Relaxed structures from a DFT study of CNH adsorbed on Al/Ni-terminated NiAl(110)

They can include metastable forms and reference structures, such as a clean host or a free molecule. Learned potentials proposed many of the starting structures, and made any amorphous part.

A slab (Al32CHNNi32), relaxed in rev-vdW-DF2 with the first 32 atoms held:
67
Lattice="9.9787 0 0 -3.3262 9.408 0 0 0 22.5" pbc="T T F"
Ni 0 0 6
Al 2.495 0 6
Ni 4.989 0 6
Al 7.484 0 6
Al -0.832 2.352 6
Ni 1.663 2.352 6
Al 4.158 2.352 6
Ni 6.652 2.352 6
Ni -1.663 4.704 6
Al 0.832 4.704 6
Ni 3.326 4.704 6
Al 5.821 4.704 6
Al -2.495 7.056 6
Ni 0 7.056 6
Al 2.495 7.056 6
Ni 4.989 7.056 6
Al 0.832 1.176 8.037
Ni 3.326 1.176 8.037
Al 5.821 1.176 8.037
Ni 8.316 1.176 8.037
Ni 0 3.528 8.037
Al 2.495 3.528 8.037
Ni 4.989 3.528 8.037
Al 7.484 3.528 8.037
Al -0.832 5.88 8.037
Ni 1.663 5.88 8.037
Al 4.158 5.88 8.037
Ni 6.653 5.88 8.037
Ni -1.663 8.232 8.037
Al 0.832 8.232 8.037
Ni 3.326 8.232 8.037
Al 5.821 8.232 8.037
Al 2.5 0 10.044
Ni 1.667 2.341 10.02
Al 4.156 2.337 10.042
Al -0.822 2.382 10.007
Al 0.825 4.706 10.041
Ni 3.322 4.669 10.01
Al 5.808 4.713 10.033
Ni 8.297 4.725 10.02
Al 2.482 7.032 10.041
Al -2.496 7.066 10.039
Ni -0.024 7.055 10.013
Ni 9.96 -0.001 10.083
Ni 6.64 2.346 10.063
Ni 5.002 7.108 10.086
Ni 1.706 9.404 10.106
Al 7.489 0.016 10.165
Ni 6.639 5.889 11.948
Ni 3.31 1.18 11.975
Ni 8.47 1.425 12.041
Ni 4.975 3.527 11.955
Ni 0.002 3.555 11.965
Ni 1.617 5.832 11.981
Ni -1.666 8.242 11.971
Al 7.465 3.619 12.149
Al 4.133 5.81 12.09
Ni 3.135 8.061 12.055
Al 0.884 1.202 12.175
Al 5.73 1.243 12.242
Al 2.483 3.523 12.172
Al -0.853 5.887 12.176
Al 0.746 8.2 12.153
Al 5.915 8.19 12.251
C 7.291 0.241 12.92
N 4.504 8.556 13.534
H 4.172 8.252 14.455

A slab (Al32CHNNi32), relaxed in rev-vdW-DF2 with the first 32 atoms held:
67
Lattice="9.9787 0 0 -3.3262 9.408 0 0 0 22.5" pbc="T T F"
Ni 0 0 6
Al 2.495 0 6
Ni 4.989 0 6
Al 7.484 0 6
Al -0.832 2.352 6
Ni 1.663 2.352 6
Al 4.158 2.352 6
Ni 6.652 2.352 6
Ni -1.663 4.704 6
Al 0.832 4.704 6
Ni 3.326 4.704 6
Al 5.821 4.704 6
Al -2.495 7.056 6
Ni 0 7.056 6
Al 2.495 7.056 6
Ni 4.989 7.056 6
Al 0.832 1.176 8.037
Ni 3.326 1.176 8.037
Al 5.821 1.176 8.037
Ni 8.316 1.176 8.037
Ni 0 3.528 8.037
Al 2.495 3.528 8.037
Ni 4.989 3.528 8.037
Al 7.484 3.528 8.037
Al -0.832 5.88 8.037
Ni 1.663 5.88 8.037
Al 4.158 5.88 8.037
Ni 6.653 5.88 8.037
Ni -1.663 8.232 8.037
Al 0.832 8.232 8.037
Ni 3.326 8.232 8.037
Al 5.821 8.232 8.037
Ni 9.969 0.007 10.033
Ni 1.66 2.339 10.026
Ni -1.66 4.718 10.025
Ni 0.01 7.049 10.033
Ni 5.001 7.064 10.025
Ni 1.652 9.401 10.025
Al 7.479 0.006 10.052
Al 4.161 2.357 10.083
Ni 6.627 2.37 10.079
Al 9.141 2.355 10.052
Al 0.839 4.701 10.052
Ni 3.351 4.686 10.079
Al 5.817 4.699 10.083
Al -2.486 7.069 10.051
Al 2.499 7.051 10.052
Al -0.84 9.396 10.051
Ni 3.295 1.133 11.963
Ni 8.308 1.18 11.979
Ni 0.002 3.528 11.982
Ni 1.669 5.874 11.979
Ni 6.683 5.924 11.963
Ni -1.663 8.233 11.993
Ni 3.325 8.234 11.982
Al 5.819 1.135 12.126
Al 2.457 3.512 12.127
Al 7.527 3.542 12.12
Al 4.156 5.925 12.12
Al 0.82 1.172 12.171
Ni 4.989 3.529 12.18
Al -0.821 5.883 12.171
Al 0.832 8.22 12.171
Al 5.82 8.243 12.171
C 5.04 3.599 13.959
N 5.032 3.59 15.151
H 5.362 4.035 15.994

A slab (Al32CHNNi32), relaxed in rev-vdW-DF2 with the first 32 atoms held:
67
Lattice="9.9787 0 0 -3.3262 9.408 0 0 0 22.5" pbc="T T F"
Ni 0 0 6
Al 2.495 0 6
Ni 4.989 0 6
Al 7.484 0 6
Al -0.832 2.352 6
Ni 1.663 2.352 6
Al 4.158 2.352 6
Ni 6.652 2.352 6
Ni -1.663 4.704 6
Al 0.832 4.704 6
Ni 3.326 4.704 6
Al 5.821 4.704 6
Al -2.495 7.056 6
Ni 0 7.056 6
Al 2.495 7.056 6
Ni 4.989 7.056 6
Al 0.832 1.176 8.037
Ni 3.326 1.176 8.037
Al 5.821 1.176 8.037
Ni 8.316 1.176 8.037
Ni 0 3.528 8.037
Al 2.495 3.528 8.037
Ni 4.989 3.528 8.037
Al 7.484 3.528 8.037
Al -0.832 5.88 8.037
Ni 1.663 5.88 8.037
Al 4.158 5.88 8.037
Ni 6.653 5.88 8.037
Ni -1.663 8.232 8.037
Al 0.832 8.232 8.037
Ni 3.326 8.232 8.037
Al 5.821 8.232 8.037
Ni 0.011 0.004 10.041
Al -0.83 2.35 10.047
Al 4.159 2.354 10.015
Ni 6.636 2.35 10.045
Ni 3.331 4.688 10.045
Ni 8.305 4.696 10.041
Ni 4.986 7.043 10.041
Ni 0 7.068 10.041
Al 2.493 7.057 10.047
Al 2.5 0.008 10.083
Ni 4.983 0.021 10.052
Ni 1.685 2.353 10.051
Al 0.815 4.715 10.052
Al 5.816 4.696 10.081
Al 7.483 7.054 10.067
Al 4.174 9.396 10.052
Ni 8.356 1.176 11.979
Ni -0.038 3.524 11.978
Ni 1.65 5.919 11.98
Ni 6.65 5.877 11.993
Ni -1.666 8.229 11.99
Ni 3.336 8.195 11.978
Al 5.931 1.101 12.125
Ni 3.411 1.296 12.069
Ni 4.911 3.417 12.066
Al 2.387 3.607 12.124
Al 0.854 1.178 12.164
Al 7.463 3.522 12.161
Al -0.842 5.885 12.17
Al 4.159 5.858 12.161
Al 5.83 8.223 12.17
Al 0.826 8.254 12.163
C 4.143 2.324 13.49
N 4.142 2.316 14.727
H 4.622 2.992 15.325

A slab (Al32CHNNi32), relaxed in rev-vdW-DF2 with the first 32 atoms held:
67
Lattice="9.9787 0 0 -3.3262 9.408 0 0 0 22.5" pbc="T T F"
Ni 0 0 6
Al 2.495 0 6
Ni 4.989 0 6
Al 7.484 0 6
Al -0.832 2.352 6
Ni 1.663 2.352 6
Al 4.158 2.352 6
Ni 6.652 2.352 6
Ni -1.663 4.704 6
Al 0.832 4.704 6
Ni 3.326 4.704 6
Al 5.821 4.704 6
Al -2.495 7.056 6
Ni 0 7.056 6
Al 2.495 7.056 6
Ni 4.989 7.056 6
Al 0.832 1.176 8.037
Ni 3.326 1.176 8.037
Al 5.821 1.176 8.037
Ni 8.316 1.176 8.037
Ni 0 3.528 8.037
Al 2.495 3.528 8.037
Ni 4.989 3.528 8.037
Al 7.484 3.528 8.037
Al -0.832 5.88 8.037
Ni 1.663 5.88 8.037
Al 4.158 5.88 8.037
Ni 6.653 5.88 8.037
Ni -1.663 8.232 8.037
Al 0.832 8.232 8.037
Ni 3.326 8.232 8.037
Al 5.821 8.232 8.037
Al 2.499 -0.001 10.047
Ni 1.682 2.345 10.023
Al 4.164 2.353 10.037
Ni 6.674 2.356 10.023
Al 0.825 4.697 10.048
Ni 3.323 4.692 10.014
Al 5.817 4.711 10.049
Ni 8.305 4.703 10.026
Ni -0.019 7.052 10.014
Al 7.475 7.057 10.042
Al 7.483 -0.001 10.107
Ni 9.956 0 10.052
Al -0.825 2.35 10.076
Al 2.485 7.048 10.075
Ni 4.968 7.087 10.086
Ni 1.697 9.406 10.067
Ni 3.358 1.174 11.977
Ni 4.984 3.531 11.964
Ni 0.013 3.551 11.988
Ni 1.626 5.827 11.985
Ni 6.639 5.893 11.978
Ni -1.672 8.238 11.961
Al 0.878 1.196 12.146
Al 5.824 1.249 12.077
Ni 3.212 8.043 12.147
Al 0.773 8.204 12.133
Al 5.872 8.232 12.139
Ni 8.348 1.332 12.198
Al 2.495 3.515 12.173
Al 7.476 3.588 12.182
Al 4.15 5.806 12.152
Al -0.846 5.886 12.169
C 4.32 9.358 13.199
N 3.638 8.726 14.093
H 2.955 9.222 14.684
